Relaxed structures from a DFT study of these cases:
- pentakis(dimethylamido)tantalum adsorbed on a full inhibitor layer of bis(dimethylamino)dimethylsilane (bound by SiMe2(NMe2)2 + H* → SiC4H12N* + C2H7N; 2.1 per nm²) on amorphous SiO2 with 4.1 OH per nm²
- the reaction O-H* + Ta(NMe2)5 → O-Ta(NMe2)4* + HNMe2 (Ta(NMe2)5 = pentakis(dimethylamido)tantalum) at a full inhibitor layer of bis(dimethylamino)dimethylsilane (bound by SiMe2(NMe2)2 + H* → SiC4H12N* + C2H7N; 2.1 per nm²) on amorphous SiO2 with 4.1 OH per nm²
- the reaction O-[C4H12NSi]* + Ta(NMe2)5 → O-Ta(NMe2)4* + [C4H12NSi]NMe2 (Ta(NMe2)5 = pentakis(dimethylamido)tantalum) at a full inhibitor layer of bis(dimethylamino)dimethylsilane (bound by SiMe2(NMe2)2 + H* → SiC4H12N* + C2H7N; 2.1 per nm²) on amorphous SiO2 with 4.1 OH per nm²
- pentakis(dimethylamido)tantalum adsorbed on a full inhibitor layer of bis(dimethylamino)dimethylsilane (bound by SiMe2(NMe2)2 + H* → SiC4H12N* + C2H7N; 2.1 per nm²), less one molecule per cell, on amorphous SiO2 with 4.1 OH per nm²
- the reaction O-H* + Ta(NMe2)5 → O-Ta(NMe2)4* + HNMe2 (Ta(NMe2)5 = pentakis(dimethylamido)tantalum) at a full inhibitor layer of bis(dimethylamino)dimethylsilane (bound by SiMe2(NMe2)2 + H* → SiC4H12N* + C2H7N; 2.1 per nm²), less one molecule per cell, on amorphous SiO2 with 4.1 OH per nm²
- the reaction O-[C4H12NSi]* + Ta(NMe2)5 → O-Ta(NMe2)4* + [C4H12NSi]NMe2 (Ta(NMe2)5 = pentakis(dimethylamido)tantalum) at a full inhibitor layer of bis(dimethylamino)dimethylsilane (bound by SiMe2(NMe2)2 + H* → SiC4H12N* + C2H7N; 2.1 per nm²), less one molecule per cell, on amorphous SiO2 with 4.1 OH per nm²

They can include metastable forms and reference structures, such as a clean host or a free molecule. Learned potentials proposed many of the starting structures, and made any amorphous part.

A slab (C22H75N8O60Si32Ta), relaxed in r2SCAN+rVV10 with the first 34 atoms held:
198
Lattice="12.0481 0 0 -0.1842 12.0409 0 0 0 32.5" pbc="T T F"
H 6.495 8.504 6
H 1.397 2.37 6.221
H 5.891 4.253 6.189
H 11.44 11.547 6.236
O 0.269 11.591 6.618
O 0.771 2.226 6.933
O 8.161 3.645 7.092
H 10.633 4.226 7.212
Si 6.606 3.958 7.436
Si 6.571 8.685 7.449
Si 0.771 0.764 7.654
O 7.192 10.182 7.744
H 2.94 4.14 7.884
Si 9.444 3.98 8.027
O 5.941 2.668 8.148
O 7.549 7.546 8.092
O 5.076 8.57 8.086
O 2.237 0.405 8.21
O 6.488 5.182 8.481
O 9.145 0.083 8.704
O 11.695 0.874 8.784
O 9.067 5.368 8.81
O 3.884 10.753 8.875
O 9.703 2.679 8.951
Si 7.654 6.183 8.968
Si 7.948 10.878 9.001
Si 3.326 0.06 9.347
Si 10.2 1.178 9.301
Si 4.285 9.267 9.312
O 8.806 9.659 9.647
O 2.968 8.441 9.835
O 6.863 11.426 10.101
O 5.329 9.28 10.562
O 2.308 11.819 10.685
Si 3.017 4.301 9.335
O 3.015 5.895 9.475
O 4.474 1.164 9.663
Si 5.367 2.515 9.665
O 4.388 3.746 9.992
O 1.81 3.607 10.168
O 7.323 6.455 10.525
Si 2.847 7.027 10.587
O 6.562 2.634 10.774
O 10.333 1.071 10.902
Si 9.193 9.48 11.217
O 1.408 6.805 11.299
O 10.674 10.026 11.466
O 11.745 3.233 11.557
O 4.131 7.036 11.592
Si 1.312 3.32 11.687
O 9.013 7.972 11.744
Si 7.092 11.49 11.704
Si 10.492 2.302 11.942
O 9.077 3.15 11.857
Si 4.969 8.404 11.919
O 7.958 0.859 12.033
Si 7.604 2.426 11.998
Si 7.672 7.084 11.969
Si 2.002 0.301 12.133
O 8.155 10.351 12.107
O 1.995 1.936 12.226
O 0.297 11.87 12.321
O 6.409 7.968 12.512
O 1.662 4.592 12.661
O 5.839 11.343 12.709
Si 1.13 6.138 12.761
Si 11.426 10.63 12.763
O 3.989 9.262 12.867
O 7.972 5.962 13.07
O 11.648 6.185 13.312
O 0.314 9.414 13.261
O 2.718 11.608 13.263
O 10.768 1.789 13.438
O 7.068 2.794 13.477
H 9.343 3.859 13.643
H 4.867 5.195 13.843
O 1.891 7.184 13.763
O 10.337 11.223 13.828
Si 3.355 10.282 13.959
Si 1.117 8.517 14.347
H 7.905 10.282 14.304
Si 5.93 11.339 14.366
Si 10.266 0.67 14.497
O 9.28 4.213 14.539
Si 8.535 5.66 14.565
O 8.712 1.012 14.766
Si 7.354 1.908 14.845
O 6.171 0.809 14.907
H 4.841 3.793 14.911
C 4.672 4.87 14.87
Si 11.277 6.528 14.893
H 5.597 7.976 14.863
O 2.289 9.484 14.892
O 7.138 10.397 14.874
O 4.543 10.748 14.931
O 9.674 6.749 14.992
H 3.613 5.058 15.072
O -0.027 7.933 15.334
O 7.355 5.61 15.646
O 11.867 5.365 15.81
O 11.086 0.74 15.868
C 5.443 7.654 15.894
H 1.647 0.763 15.992
Si 5.734 5.835 16.046
O 7.229 2.789 16.179
H 7.527 3.708 16.157
H 4.426 7.923 16.189
H 10.223 9.602 16.263
H 6.139 8.236 16.498
H 2.622 11.56 16.493
H 1.853 3.389 16.704
C 1.931 0.095 16.807
H 8.904 10.649 16.808
H 0.27 2.663 16.932
C 9.918 10.309 17.037
N 0.656 11.227 17.124
H 4.492 3.515 17.194
Si 11.069 11.764 17.175
H 2.436 6.197 17.345
C 0.971 3.386 17.352
Si 0.248 5.088 17.397
H 5.593 0.79 17.474
H 10.071 3.471 17.514
H 4.846 10.397 17.456
H 7.294 0.319 17.571
H 6.573 10.045 17.584
H 2.239 0.712 17.664
H 8.953 4.835 17.679
N 5.492 5.308 17.651
H 1.917 9.643 17.672
H 1.186 7.368 17.765
C 1.518 6.341 17.923
H 9.86 9.767 17.986
C 4.848 4.076 18.057
C 1.066 10.207 18.073
C 6.4 0.537 18.174
C 9.787 4.303 18.162
C 5.667 10.252 18.171
H 1.283 3.042 18.34
H 0.251 9.503 18.254
N 10.911 5.192 18.399
H 6.558 6.943 18.442
H 9.744 1.033 18.618
H 5.541 3.428 18.609
H 9.766 6.973 18.563
C 10.782 0.695 18.692
H 3.989 4.279 18.713
H 6.609 1.412 18.785
C 6.062 6.028 18.773
H 5.443 9.378 18.783
H 11.409 1.573 18.856
H 1.778 6.224 18.979
H 1.377 10.628 19.043
N 5.863 11.433 18.992
H 9.408 3.884 19.103
C 10.519 6.389 19.117
H 6.807 5.418 19.305
H 11.381 7.032 19.3
H 5.287 6.31 19.499
H 10.855 0.061 19.581
H 4.027 1.379 19.629
H 2.398 0.833 20.068
H 10.082 6.13 20.089
H 7.674 9.498 20.061
H 3.31 9.843 20.152
H 3.885 8.174 20.33
C 3.376 1.138 20.473
H 8.317 1.065 20.582
H 7.699 2.729 20.566
H 9.2 10.119 20.715
C 3.726 9.126 20.86
Ta 5.663 11.478 20.949
H 3.21 2.066 21.043
C 8.182 9.792 20.981
C 7.761 1.803 21.16
N 3.943 0.08 21.283
N 4.979 9.61 21.416
N 6.429 1.323 21.483
H 2.973 8.936 21.639
H 8.288 8.892 21.607
N 7.466 10.855 21.655
H 5.629 3.259 21.764
H 5.682 7.68 21.911
H 1.889 11.462 22.003
H 8.346 2.042 22.061
C 5.758 2.308 22.304
C 5.473 8.653 22.382
C 2.877 11.781 22.372
H 4.78 1.951 22.616
H 9.168 11.559 22.683
H 6.386 9.013 22.851
C 8.134 11.233 22.877
H 2.883 0.597 23.043
H 3.297 10.97 22.969
H 6.344 2.537 23.208
H 4.731 8.465 23.174
H 7.789 0.01 23.367
H 8.197 10.394 23.589

A slab (C22H75N8O60Si32Ta), relaxed in r2SCAN+rVV10 with the first 34 atoms held:
198
Lattice="12.0481 0 0 -0.1842 12.0409 0 0 0 32.5" pbc="T T F"
H 6.495 8.504 6
H 1.397 2.37 6.221
H 5.891 4.253 6.189
H 11.44 11.547 6.236
O 0.269 11.591 6.618
O 0.771 2.226 6.933
O 8.161 3.645 7.092
H 10.633 4.226 7.212
Si 6.606 3.958 7.436
Si 6.571 8.685 7.449
Si 0.771 0.764 7.654
O 7.192 10.182 7.744
H 2.94 4.14 7.884
Si 9.444 3.98 8.027
O 5.941 2.668 8.148
O 7.549 7.546 8.092
O 5.076 8.57 8.086
O 2.237 0.405 8.21
O 6.488 5.182 8.481
O 9.145 0.083 8.704
O 11.695 0.874 8.784
O 9.067 5.368 8.81
O 3.884 10.753 8.875
O 9.703 2.679 8.951
Si 7.654 6.183 8.968
Si 7.948 10.878 9.001
Si 3.326 0.06 9.347
Si 10.2 1.178 9.301
Si 4.285 9.267 9.312
O 8.806 9.659 9.647
O 2.968 8.441 9.835
O 6.863 11.426 10.101
O 5.329 9.28 10.562
O 2.308 11.819 10.685
Si 3.008 4.296 9.335
O 3.009 5.892 9.472
O 4.472 1.163 9.66
Si 5.365 2.514 9.667
O 4.379 3.743 9.991
O 1.797 3.606 10.169
O 7.306 6.467 10.513
Si 2.849 7.025 10.58
O 6.537 2.622 10.796
O 10.352 1.096 10.903
Si 9.195 9.477 11.211
O 1.412 6.805 11.298
O 10.679 10.024 11.442
O 11.734 3.254 11.588
O 4.138 7.037 11.579
Si 1.299 3.319 11.688
O 9.022 7.966 11.73
Si 7.099 11.485 11.707
O 9.048 3.158 11.803
Si 4.988 8.395 11.918
O 7.977 0.848 12.018
Si 10.457 2.338 11.953
Si 7.612 2.418 11.997
Si 7.692 7.065 11.955
Si 2.008 0.302 12.132
O 8.153 10.336 12.108
O 1.99 1.936 12.227
O 0.31 11.856 12.328
O 6.419 7.933 12.523
O 1.676 4.588 12.66
Si 11.439 10.609 12.739
O 5.859 11.346 12.739
Si 1.142 6.132 12.755
O 4.01 9.253 12.874
O 8.043 5.902 12.995
H 5.106 5.517 13.195
O 0.324 9.38 13.218
O 11.666 6.179 13.313
O 2.74 11.611 13.255
O 10.738 1.774 13.435
O 7.066 2.711 13.494
O 1.909 7.171 13.764
O 10.355 11.184 13.814
H 5.136 3.92 13.93
Si 3.359 10.277 13.951
C 4.848 4.958 14.095
H 3.76 5.003 14.19
Si 1.126 8.51 14.323
H 7.882 10.206 14.363
Si 5.925 11.301 14.394
Si 10.272 0.63 14.47
Si 8.514 5.736 14.541
O 8.709 0.914 14.768
O 9.2 4.291 14.759
Si 7.371 1.83 14.851
Si 11.257 6.56 14.868
O 9.666 6.842 14.887
O 2.278 9.492 14.874
O 7.095 10.314 14.907
O 6.166 0.761 14.978
O 4.529 10.723 14.952
O -0.011 7.94 15.324
H 5.25 8.103 15.439
H 8.788 3.778 15.479
O 7.24 5.98 15.491
Si 5.621 5.698 15.601
O 11.764 5.4 15.84
O 11.088 0.699 15.851
H 3.757 7.296 15.929
H 4.007 3.322 16.003
H 1.621 0.798 16.086
O 7.458 2.779 16.144
C 4.84 7.305 16.065
H 10.218 9.572 16.086
H 6.696 3.432 16.39
H 2.618 11.586 16.506
H 1.547 3.293 16.654
H 8.904 10.54 16.774
C 1.912 0.079 16.852
N 5.55 4.471 16.87
C 9.937 10.212 16.922
H -0.037 2.645 16.998
C 4.337 3.658 16.986
H 5.056 7.575 17.099
N 0.654 11.176 17.098
Si 11.056 11.68 17.122
C 0.72 3.338 17.366
Si 0.085 5.073 17.422
H 2.282 6.16 17.367
H 3.52 4.211 17.465
H 4.539 2.773 17.593
H 8.865 4.674 17.626
H 1.911 9.566 17.574
H 4.677 0.384 17.715
H 6.907 9.256 17.743
H 2.201 0.639 17.757
H 9.994 3.331 17.842
H 9.942 9.598 17.827
H 6.258 1.141 17.931
H 1.065 7.316 17.864
H 5.943 11.418 17.882
C 1.385 6.281 17.98
H 4.48 9.647 18.044
C 1.066 10.118 18
H 6.844 5.607 18.083
C 5.639 0.284 18.239
C 6.009 4.914 18.19
H 0.248 9.413 18.159
H 1.084 2.984 18.333
C 9.654 4.271 18.277
H 9.568 6.97 18.263
N 10.752 5.207 18.432
H 9.68 0.861 18.589
C 10.722 0.539 18.668
H 5.208 5.415 18.749
H 6.354 4.057 18.777
H 6.841 7.87 18.837
C 6.954 8.966 18.805
H 11.33 1.417 18.89
C 10.291 6.486 18.941
H 1.667 6.122 19.024
H 1.385 10.5 18.985
H 11.128 7.17 19.09
H 4.41 8.249 19.133
C 4.614 9.331 19.091
H 9.195 4.045 19.248
H 7.949 9.215 19.176
H 10.603 11.903 19.525
N 5.94 9.623 19.594
N 5.467 0.243 19.675
H 3.827 1.56 19.72
H 3.848 9.832 19.685
H 7.639 1.641 19.855
H 5.399 2.361 19.864
H 9.794 6.353 19.909
C 4.837 1.46 20.149
C 7.923 1.72 20.906
H 9.024 1.72 20.952
H 9.73 9.763 20.977
Ta 6.145 11.043 21.03
H 4.746 1.458 21.236
H 8.183 7.948 21.165
H 3.144 11.448 21.2
H 7.592 2.702 21.282
H 9.276 11.386 21.533
N 7.353 0.641 21.676
N 7.747 9.964 21.677
C 9.146 10.324 21.727
H 6.555 8.231 21.801
C 7.599 8.535 21.89
H 2.716 10.045 22.196
C 3.311 10.969 22.165
N 4.721 10.686 22.367
H 9.587 10.088 22.707
H 7.957 8.257 22.892
H 2.927 11.636 22.949
C 7.737 0.753 23.068
H 8.83 0.741 23.205
H 7.37 1.698 23.495
H 4.389 9.124 23.747
C 4.952 10.064 23.657
H 7.139 11.975 23.658
H 6.009 9.841 23.796
H 4.628 10.721 24.476

A slab (C22H75N8O60Si32Ta), relaxed in r2SCAN+rVV10 with the first 34 atoms held:
198
Lattice="12.0481 0 0 -0.1842 12.0409 0 0 0 32.5" pbc="T T F"
H 6.495 8.504 6
H 1.397 2.37 6.221
H 5.891 4.253 6.189
H 11.44 11.547 6.236
O 0.269 11.591 6.618
O 0.771 2.226 6.933
O 8.161 3.645 7.092
H 10.633 4.226 7.212
Si 6.606 3.958 7.436
Si 6.571 8.685 7.449
Si 0.771 0.764 7.654
O 7.192 10.182 7.744
H 2.94 4.14 7.884
Si 9.444 3.98 8.027
O 5.941 2.668 8.148
O 7.549 7.546 8.092
O 5.076 8.57 8.086
O 2.237 0.405 8.21
O 6.488 5.182 8.481
O 9.145 0.083 8.704
O 11.695 0.874 8.784
O 9.067 5.368 8.81
O 3.884 10.753 8.875
O 9.703 2.679 8.951
Si 7.654 6.183 8.968
Si 7.948 10.878 9.001
Si 3.326 0.06 9.347
Si 10.2 1.178 9.301
Si 4.285 9.267 9.312
O 8.806 9.659 9.647
O 2.968 8.441 9.835
O 6.863 11.426 10.101
O 5.329 9.28 10.562
O 2.308 11.819 10.685
Si 3.004 4.293 9.335
O 3.001 5.89 9.467
O 4.472 1.163 9.661
Si 5.363 2.516 9.665
O 4.376 3.743 9.99
O 1.795 3.6 10.169
O 7.312 6.461 10.519
Si 2.849 7.023 10.576
O 6.539 2.629 10.788
O 10.35 1.098 10.905
Si 9.194 9.473 11.213
O 1.416 6.801 11.3
O 10.68 10.012 11.449
O 11.734 3.253 11.599
O 4.144 7.031 11.57
Si 1.3 3.314 11.69
O 9.015 7.965 11.738
Si 7.099 11.488 11.705
O 9.047 3.158 11.817
Si 4.984 8.393 11.912
O 7.969 0.854 12.019
Si 10.457 2.335 11.961
Si 7.605 2.424 11.996
Si 7.683 7.065 11.964
Si 2.007 0.296 12.133
O 8.156 10.342 12.108
O 1.987 1.93 12.231
O 0.311 11.843 12.332
O 6.414 7.942 12.523
O 1.689 4.582 12.66
Si 11.438 10.599 12.747
O 5.854 11.343 12.729
Si 1.154 6.126 12.758
O 3.997 9.246 12.862
O 8.01 5.919 13.031
O 0.318 9.371 13.237
O 11.68 6.168 13.32
O 2.74 11.606 13.257
O 10.744 1.766 13.442
O 7.037 2.723 13.485
H 4.943 5.821 13.46
O 1.921 7.165 13.765
O 10.35 11.18 13.818
Si 3.36 10.269 13.945
H 5.136 4.161 14.005
C 4.792 5.152 14.307
Si 1.135 8.498 14.331
H 7.879 10.203 14.312
Si 5.928 11.3 14.383
Si 10.257 0.624 14.473
H 3.715 5.106 14.482
Si 8.514 5.748 14.568
O 8.693 0.924 14.746
Si 7.353 1.837 14.838
O 9.193 4.298 14.762
Si 11.269 6.546 14.875
O 9.681 6.846 14.886
O 2.29 9.479 14.876
O 7.116 10.33 14.886
O 4.54 10.706 14.939
O 6.153 0.761 14.967
O 0.012 7.916 15.341
H 8.775 3.771 15.469
O 7.281 6.001 15.571
O 11.754 5.376 15.844
Si 5.672 5.769 15.808
H 5.288 8.184 15.775
O 11.049 0.683 15.87
H 1.602 0.777 15.995
H 10.194 9.577 16.031
O 7.457 2.782 16.13
H 4.075 3.349 16.083
H 6.714 3.439 16.425
H 2.625 11.59 16.413
H 1.622 3.293 16.533
C 5.01 7.373 16.454
H 3.923 7.379 16.552
C 1.913 0.069 16.763
H 8.91 10.485 16.843
H 0.073 2.572 16.897
C 9.954 10.167 16.916
N 5.618 4.461 16.998
N 0.674 11.147 17.029
C 4.401 3.65 17.079
Si 11.072 11.638 17.112
C 0.812 3.283 17.265
H 2.249 6.15 17.339
Si 0.109 4.986 17.402
H 5.443 7.614 17.429
H 6.161 10.23 17.361
H 1.976 9.578 17.526
H 7.567 0.31 17.614
H 3.583 4.185 17.574
H 8.905 4.47 17.627
H 2.202 0.641 17.661
H 4.601 2.743 17.655
H 10.083 3.157 17.709
H 4.611 10.997 17.714
H 6.011 1.101 17.828
H 10.023 9.504 17.782
H 1.019 7.243 17.939
C 1.119 10.115 17.948
C 1.374 6.214 17.992
H 0.321 9.39 18.122
H 1.213 2.915 18.212
C 9.721 4.046 18.227
C 5.499 10.541 18.181
C 6.102 4.798 18.342
H 6.947 5.485 18.281
C 6.817 0.586 18.371
N 10.787 5.009 18.435
H 9.542 6.734 18.361
C 10.822 0.461 18.707
H 9.771 0.761 18.724
H 5.172 9.647 18.715
H 11.433 1.347 18.895
H 6.435 3.89 18.857
H 5.315 5.267 18.946
H 7.614 8.699 18.863
H 1.431 10.523 18.924
H 1.703 6.012 19.014
C 10.282 6.239 19.012
H 7.277 1.308 19.051
N 6.164 11.46 19.078
H 9.291 3.724 19.186
H 11.092 6.945 19.203
H 4.352 0.865 19.304
H 10.791 11.81 19.541
H 8.486 10.028 19.639
C 7.948 9.098 19.834
H 9.787 6.034 19.97
H 5.803 7.631 20.019
H 4.444 2.475 20.059
C 4.308 1.399 20.252
H 8.661 8.373 20.256
H 3.289 1.286 20.659
N 6.839 9.319 20.744
C 6.137 8.079 20.971
Ta 6.298 11.266 21.077
N 5.302 0.894 21.169
H 9.472 1.551 21.153
H 7.752 1.974 21.292
H 6.779 7.329 21.459
H 5.257 8.24 21.591
C 8.553 1.379 21.73
N 8.02 12.009 21.733
H 10.033 11.381 21.831
H 3.33 11.232 21.975
H 5.352 2.652 22.333
H 8.837 10.156 22.296
C 9.075 11.218 22.344
C 5.177 1.572 22.448
N 5.198 10.531 22.612
H 3.301 9.593 22.65
C 3.761 10.59 22.744
H 8.73 1.742 22.752
H 4.173 1.451 22.881
H 5.9 1.186 23.169
H 9.218 11.496 23.398
H 6.864 9.652 23.546
H 5.363 8.738 23.747
C 5.786 9.753 23.682
H 3.464 10.983 23.728
H 5.609 10.235 24.655

A slab (C12H45N3O60Si32), relaxed in r2SCAN+rVV10 with the first 34 atoms held:
152
Lattice="12.0481 0 0 -0.1842 12.0409 0 0 0 27.5" pbc="T T F"
H 6.495 8.504 6
H 1.397 2.37 6.221
H 5.891 4.253 6.189
H 11.44 11.547 6.235
O 0.269 11.591 6.618
O 0.771 2.226 6.933
O 8.161 3.645 7.092
H 10.633 4.226 7.212
Si 6.606 3.958 7.436
Si 6.571 8.685 7.449
Si 0.771 0.764 7.654
O 7.192 10.182 7.743
H 2.94 4.14 7.884
Si 9.444 3.98 8.027
O 5.941 2.668 8.148
O 7.549 7.546 8.092
O 5.076 8.57 8.086
O 2.237 0.405 8.21
O 6.488 5.182 8.481
O 9.145 0.083 8.704
O 11.695 0.874 8.784
O 9.067 5.368 8.81
O 3.884 10.753 8.875
O 9.703 2.679 8.951
Si 7.654 6.183 8.968
Si 7.948 10.878 9
Si 3.326 0.06 9.347
Si 10.2 1.178 9.301
Si 4.285 9.267 9.312
O 8.806 9.659 9.647
O 2.968 8.441 9.835
O 6.863 11.426 10.101
O 5.329 9.28 10.562
O 2.308 11.819 10.685
Si 3.007 4.295 9.335
O 3.014 5.891 9.465
O 4.473 1.162 9.661
Si 5.364 2.515 9.666
O 4.376 3.741 9.992
O 1.795 3.609 10.169
O 7.308 6.464 10.516
Si 2.854 7.022 10.575
O 6.536 2.627 10.796
O 10.348 1.097 10.904
Si 9.192 9.473 11.213
O 1.419 6.799 11.291
O 10.678 10.013 11.444
O 11.731 3.253 11.591
O 4.142 7.033 11.576
Si 1.296 3.317 11.688
O 9.014 7.964 11.738
Si 7.098 11.488 11.706
O 9.045 3.157 11.817
Si 4.984 8.395 11.915
O 7.97 0.853 12.019
Si 10.455 2.335 11.957
Si 7.605 2.422 12.002
Si 7.681 7.065 11.961
Si 2.005 0.299 12.131
O 8.154 10.34 12.108
O 1.985 1.933 12.227
O 0.308 11.85 12.325
O 6.414 7.941 12.524
O 1.678 4.584 12.662
Si 1.148 6.129 12.748
Si 11.442 10.599 12.738
O 5.855 11.348 12.735
O 4.002 9.251 12.868
O 8.01 5.909 13.019
O 0.335 9.375 13.214
O 11.666 6.188 13.291
O 2.735 11.609 13.257
O 10.745 1.765 13.435
O 7.047 2.715 13.497
H 4.869 5.764 13.497
O 1.913 7.163 13.763
O 10.36 11.172 13.818
Si 3.357 10.274 13.948
H 5.117 4.11 14.046
Si 1.131 8.502 14.321
H 7.875 10.197 14.33
C 4.761 5.096 14.352
Si 5.925 11.297 14.39
Si 10.269 0.619 14.465
H 3.691 5.027 14.564
Si 8.515 5.729 14.552
O 8.704 0.906 14.744
O 9.207 4.283 14.734
Si 7.37 1.825 14.847
Si 11.263 6.555 14.849
O 9.673 6.835 14.88
O 2.285 9.48 14.875
O 7.1 10.31 14.889
O 4.531 10.716 14.946
O 6.168 0.754 14.984
O -0.007 7.931 15.32
H 8.823 3.763 15.463
O 7.28 5.963 15.554
H 5.339 8.153 15.716
O 11.779 5.38 15.798
Si 5.674 5.742 15.822
O 11.071 0.692 15.855
H 1.658 0.724 16.093
O 7.494 2.759 16.148
H 4.141 3.271 16.194
H 10.156 9.557 16.183
H 6.774 3.429 16.444
C 5.035 7.374 16.422
H 1.669 3.278 16.458
H 3.947 7.404 16.499
H 2.615 11.493 16.556
H 0.098 2.59 16.805
H 8.859 10.601 16.779
C 1.908 0.002 16.87
N 5.659 4.466 17.044
C 9.874 10.247 16.98
N 0.623 11.117 17.076
Si 11.044 11.681 17.133
C 0.853 3.279 17.185
C 4.5 3.581 17.175
H 2.388 6.05 17.221
Si 0.197 4.998 17.338
H 5.454 7.648 17.392
H 1.856 9.485 17.523
H 9.005 4.678 17.594
H 4.789 2.678 17.723
H 10.092 3.286 17.684
H 3.676 4.056 17.719
H 2.175 0.56 17.782
H 1.214 7.229 17.778
C 1.521 6.187 17.872
H 9.831 9.681 17.915
C 0.999 10.02 17.948
H 0.175 9.311 18.044
H 1.24 2.89 18.128
C 9.785 4.196 18.2
H 6.997 5.553 18.256
C 6.168 4.852 18.362
N 10.915 5.081 18.42
H 9.781 6.881 18.39
H 9.772 0.947 18.649
C 10.807 0.595 18.678
H 11.45 1.462 18.832
H 6.535 3.971 18.897
H 1.844 6.012 18.901
H 5.387 5.325 18.972
C 10.5 6.335 19.021
H 1.287 10.355 18.958
H 9.329 3.903 19.154
H 11.359 6.983 19.198
H 10.724 11.987 19.553
H 10.017 6.152 19.989

A slab (C12H45N3O60Si32), relaxed in r2SCAN+rVV10 with the first 34 atoms held:
152
Lattice="12.0481 0 0 -0.1842 12.0409 0 0 0 27.5" pbc="T T F"
H 6.495 8.504 6
H 1.397 2.37 6.221
H 5.891 4.253 6.189
H 11.44 11.547 6.235
O 0.269 11.591 6.618
O 0.771 2.226 6.933
O 8.161 3.645 7.092
H 10.633 4.226 7.212
Si 6.606 3.958 7.436
Si 6.571 8.685 7.449
Si 0.771 0.764 7.654
O 7.192 10.182 7.743
H 2.94 4.14 7.884
Si 9.444 3.98 8.027
O 5.941 2.668 8.148
O 7.549 7.546 8.092
O 5.076 8.57 8.086
O 2.237 0.405 8.21
O 6.488 5.182 8.481
O 9.145 0.083 8.704
O 11.695 0.874 8.784
O 9.067 5.368 8.81
O 3.884 10.753 8.875
O 9.703 2.679 8.951
Si 7.654 6.183 8.968
Si 7.948 10.878 9
Si 3.326 0.06 9.347
Si 10.2 1.178 9.301
Si 4.285 9.267 9.312
O 8.806 9.659 9.647
O 2.968 8.441 9.835
O 6.863 11.426 10.101
O 5.329 9.28 10.562
O 2.308 11.819 10.685
Si 3.006 4.294 9.334
O 3.011 5.891 9.466
O 4.473 1.162 9.661
Si 5.364 2.515 9.666
O 4.376 3.741 9.991
O 1.794 3.607 10.168
O 7.308 6.463 10.517
Si 2.853 7.023 10.575
O 6.535 2.627 10.796
O 10.348 1.097 10.904
Si 9.191 9.474 11.213
O 1.417 6.802 11.292
O 10.677 10.015 11.443
O 11.73 3.253 11.591
O 4.142 7.033 11.575
Si 1.295 3.317 11.687
O 9.014 7.965 11.738
Si 7.097 11.488 11.706
O 9.045 3.157 11.816
Si 4.984 8.395 11.915
O 7.969 0.853 12.018
Si 10.455 2.335 11.958
Si 7.604 2.422 12.002
Si 7.682 7.065 11.962
Si 2.005 0.3 12.131
O 8.153 10.34 12.108
O 1.986 1.934 12.227
O 0.308 11.851 12.323
O 6.414 7.94 12.525
O 1.676 4.585 12.66
Si 1.145 6.13 12.748
Si 11.442 10.601 12.737
O 5.854 11.348 12.734
O 4.001 9.251 12.868
O 8.011 5.91 13.02
O 0.334 9.375 13.21
O 11.663 6.189 13.289
O 2.735 11.609 13.256
O 10.745 1.765 13.436
O 7.047 2.714 13.497
H 4.909 5.751 13.452
O 1.911 7.162 13.763
O 10.361 11.173 13.819
Si 3.357 10.274 13.948
H 5.127 4.097 14.011
C 4.777 5.088 14.308
Si 1.129 8.503 14.318
H 7.87 10.192 14.325
Si 5.924 11.298 14.389
Si 10.268 0.62 14.467
H 3.702 5.033 14.498
Si 8.512 5.731 14.555
O 8.703 0.906 14.744
O 9.206 4.285 14.74
Si 7.369 1.825 14.848
Si 11.261 6.556 14.848
O 9.671 6.835 14.884
O 2.281 9.483 14.874
O 7.099 10.312 14.89
O 4.53 10.717 14.946
O 6.166 0.755 14.983
O -0.012 7.935 15.316
H 8.816 3.762 15.463
O 7.273 5.966 15.552
O 11.784 5.384 15.796
Si 5.662 5.736 15.792
H 5.415 8.162 15.757
O 11.067 0.693 15.858
H 1.626 0.75 16.089
O 7.49 2.761 16.148
H 4.133 3.263 16.129
H 10.188 9.544 16.173
H 3.909 7.423 16.301
H 6.763 3.429 16.432
C 4.996 7.364 16.378
H 1.626 3.265 16.518
H 2.602 11.526 16.525
H 8.87 10.572 16.749
C 1.898 0.028 16.859
H 0.046 2.607 16.872
N 5.634 4.455 17.009
C 9.886 10.231 16.965
C 4.479 3.563 17.118
N 0.624 11.135 17.082
Si 11.038 11.678 17.133
C 0.807 3.294 17.242
H 2.394 6.042 17.24
Si 0.178 5.027 17.35
H 5.278 7.584 17.41
H 1.878 9.521 17.529
H 8.985 4.698 17.601
H 4.765 2.656 17.66
H 3.646 4.029 17.657
H 1.229 7.25 17.748
H 2.178 0.585 17.767
H 10.076 3.319 17.776
C 1.517 6.207 17.871
H 9.836 9.665 17.899
C 1.015 10.045 17.955
H 0.2 9.326 18.053
H 1.185 2.921 18.195
C 9.763 4.255 18.238
H 6.946 5.545 18.247
C 6.125 4.833 18.337
H 9.754 6.95 18.281
N 10.888 5.154 18.418
H 9.733 0.917 18.639
C 10.77 0.572 18.681
H 11.406 1.441 18.857
H 6.497 3.95 18.866
H 5.332 5.289 18.944
H 1.818 6.05 18.91
C 10.465 6.436 18.949
H 1.3 10.385 18.964
H 11.321 7.093 19.104
H 9.3 4.014 19.204
H 10.676 11.953 19.548
H 9.968 6.301 19.917
